Relaxed structures: Pm-3m FeRh(111) on P63/mmc InSe(0001)

1 cell of FeRh(111) on 1 of InSe(0001), with [1-10] along [11-20]; the film is strained by −4.6% and −4.6% in the plane and +5.1% along its normal. The learned potential PET-MAD placed the film on the substrate, for up to three pairs of terminations. DFT then relaxed up to 6 Å on each side of the interface, with the rest of the substrate held and the rest of the film rigid, and the same atoms of each slab alone.

The interface (7 Fe, 6 In, 7 Rh and 6 Se atoms), relaxed in r2SCAN+rVV10:
26
Lattice="4.0256 0 0 -2.0128 3.4863 0 0 0 50.4" pbc="T T F"
Se 0.006 2.33 6.91
In 2.019 1.17 8.179
In 2.013 1.162 10.977
Se 0 2.324 12.245
Se 2.013 1.162 15.374
In 0 2.324 16.641
In 0 2.324 19.432
Se 2.013 1.162 20.7
Se 0 2.324 23.829
In 2.011 1.163 25.083
In 2.14 1.085 27.887
Se 0.12 2.251 29.204
Fe 0.085 2.255 31.698
Rh -1.931 3.419 32.57
Fe 2.094 1.095 33.254
Rh 0.08 2.258 34.286
Fe -1.933 3.42 35.171
Rh 2.093 1.095 36.053
Fe 0.081 2.257 36.972
Rh -1.931 3.418 37.855
Fe 2.095 1.094 38.761
Rh 0.082 2.256 39.666
Fe -1.931 3.418 40.571
Rh 2.095 1.094 41.476
Fe 0.082 2.256 42.382
Rh -1.931 3.418 43.287

The strained slab of Pm-3m FeRh(111) alone (7 Fe and 7 Rh atoms), relaxed in r2SCAN+rVV10:
14
Lattice="4.0256 0 0 -2.0128 3.4863 0 0 0 25.6" pbc="T T F"
Fe 0.063 2.244 7.09
Rh -1.95 3.406 7.958
Fe 2.076 1.082 8.63
Rh 0.063 2.244 9.681
Fe -1.95 3.406 10.566
Rh 2.076 1.082 11.445
Fe 0.065 2.243 12.369
Rh -1.948 3.405 13.253
Fe 2.078 1.08 14.158
Rh 0.065 2.243 15.063
Fe -1.948 3.405 15.969
Rh 2.078 1.08 16.874
Fe 0.065 2.243 17.779
Rh -1.948 3.405 18.684

The interface (7 Fe, 6 In, 7 Rh and 6 Se atoms), relaxed in r2SCAN+rVV10:
26
Lattice="4.0256 0 0 -2.0128 3.4863 0 0 0 50.4" pbc="T T F"
Se 0.006 2.33 6.964
In 2.019 1.17 8.234
In 2.013 1.162 11.032
Se 0 2.324 12.299
Se 2.013 1.162 15.428
In 0 2.324 16.696
In 0 2.324 19.487
Se 2.013 1.162 20.755
Se 0 2.324 23.883
In 2.013 1.162 25.15
In 2.04 1.148 27.957
Se 0.028 2.309 29.282
Rh 0.039 2.301 31.734
Fe -1.971 3.462 32.48
Rh 2.055 1.137 33.45
Fe 0.044 2.298 34.313
Rh -1.969 3.46 35.223
Fe 2.057 1.136 36.124
Rh 0.045 2.298 37.013
Fe -1.967 3.459 37.92
Rh 2.059 1.135 38.825
Fe 0.046 2.297 39.73
Rh -1.967 3.459 40.636
Fe 2.059 1.135 41.541
Rh 0.046 2.297 42.446
Fe -1.967 3.459 43.352

The strained slab of Pm-3m FeRh(111) alone (7 Fe and 7 Rh atoms), relaxed in r2SCAN+rVV10:
14
Lattice="4.0256 0 0 -2.0128 3.4863 0 0 0 25.6" pbc="T T F"
Rh 0.073 2.283 7.094
Fe -1.94 3.445 7.852
Rh 2.086 1.121 8.778
Fe 0.072 2.283 9.623
Rh -1.941 3.446 10.567
Fe 2.084 1.121 11.457
Rh 0.071 2.284 12.347
Fe -1.941 3.445 13.253
Rh 2.085 1.121 14.158
Fe 0.072 2.283 15.063
Rh -1.941 3.445 15.969
Fe 2.085 1.121 16.874
Rh 0.072 2.283 17.779
Fe -1.941 3.445 18.684
